Relaxed crystal structures

PbSiH3 (P-3m1), relaxed in r2SCAN+rVV10:
{"group": "P-3m1", "cell": {"a": 4.87, "c": 9.683}, "sites": [["Pb", "2d", "1/3", "2/3", 0.0488], ["Si", "2d", "1/3", "2/3", 0.3231], ["H", "6i", 0.1679, 0.3358, 0.3755]]}

Na3PbSe (R-3m), relaxed in r2SCAN+rVV10:
{"group": "R-3m", "cell": {"a": 4.823, "c": 41.448}, "sites": [["Pb", "6c", 0, 0, 0.35], ["Se", "6c", 0, 0, 0.12], ["Na", "6c", 0, 0, 0.0496], ["Na", "6c", 0, 0, 0.4311], ["Na", "6c", 0, 0, 0.1903]]}

Na3PbTe (R-3m), relaxed in r2SCAN+rVV10:
{"group": "R-3m", "cell": {"a": 5.032, "c": 42.901}, "sites": [["Pb", "6c", 0, 0, 0.349], ["Te", "6c", 0, 0, 0.1175], ["Na", "6c", 0, 0, 0.0441], ["Na", "6c", 0, 0, 0.4264], ["Na", "6c", 0, 0, 0.1908]]}

PbGeI3 (P-3m1), relaxed in r2SCAN+rVV10:
{"group": "P-3m1", "cell": {"a": 4.364, "c": 23.646}, "sites": [["Ge", "2d", "1/3", "2/3", 0.0135], ["Pb", "2c", 0, 0, 0.3444], ["I", "2d", "1/3", "2/3", 0.1211], ["I", "2d", "1/3", "2/3", 0.74], ["I", "2d", "1/3", "2/3", 0.4287]]}

Li3PbTe (R-3m), relaxed in r2SCAN+rVV10:
{"group": "R-3m", "cell": {"a": 4.664, "c": 38.23}, "sites": [["Pb", "6c", 0, 0, 0.3526], ["Te", "6c", 0, 0, 0.1179], ["Li", "6c", 0, 0, 0.044], ["Li", "6c", 0, 0, 0.4285], ["Li", "6c", 0, 0, 0.1915]]}

NaPb (R-3m), relaxed in r2SCAN+rVV10:
{"group": "R-3m", "cell": {"a": 4.986, "c": 17.565}, "sites": [["Pb", "6c", 0, 0, 0.2968], ["Na", "6c", 0, 0, 0.107]]}

Rb3PbO (R-3m), relaxed in r2SCAN+rVV10:
{"group": "R-3m", "cell": {"a": 4.969, "c": 44.288}, "sites": [["Pb", "6c", 0, 0, 0.3473], ["O", "6c", 0, 0, 0.1252], ["Rb", "6c", 0, 0, 0.0583], ["Rb", "6c", 0, 0, 0.4397], ["Rb", "6c", 0, 0, 0.188]]}

Na3PbSe (R-3m), relaxed in r2SCANh:
{"group": "R-3m", "cell": {"a": 4.842, "c": 41.794}, "sites": [["Pb", "6c", 0, 0, 0.3497], ["Se", "6c", 0, 0, 0.1201], ["Na", "6c", 0, 0, 0.0497], ["Na", "6c", 0, 0, 0.4313], ["Na", "6c", 0, 0, 0.1902]]}

PbSnI3 (P-3m1), relaxed in r2SCAN+rVV10:
{"group": "P-3m1", "cell": {"a": 4.65, "c": 23.28}, "sites": [["Sn", "2d", "1/3", "2/3", 0.0177], ["Pb", "2c", 0, 0, 0.3508], ["I", "2d", "1/3", "2/3", 0.1341], ["I", "2d", "1/3", "2/3", 0.7282], ["I", "2d", "1/3", "2/3", 0.4296]]}

Na3PbS (R-3m), relaxed in r2SCAN+rVV10:
{"group": "R-3m", "cell": {"a": 4.714, "c": 40.662}, "sites": [["Pb", "6c", 0, 0, 0.3505], ["S", "6c", 0, 0, 0.1216], ["Na", "6c", 0, 0, 0.0527], ["Na", "6c", 0, 0, 0.434], ["Na", "6c", 0, 0, 0.1901]]}
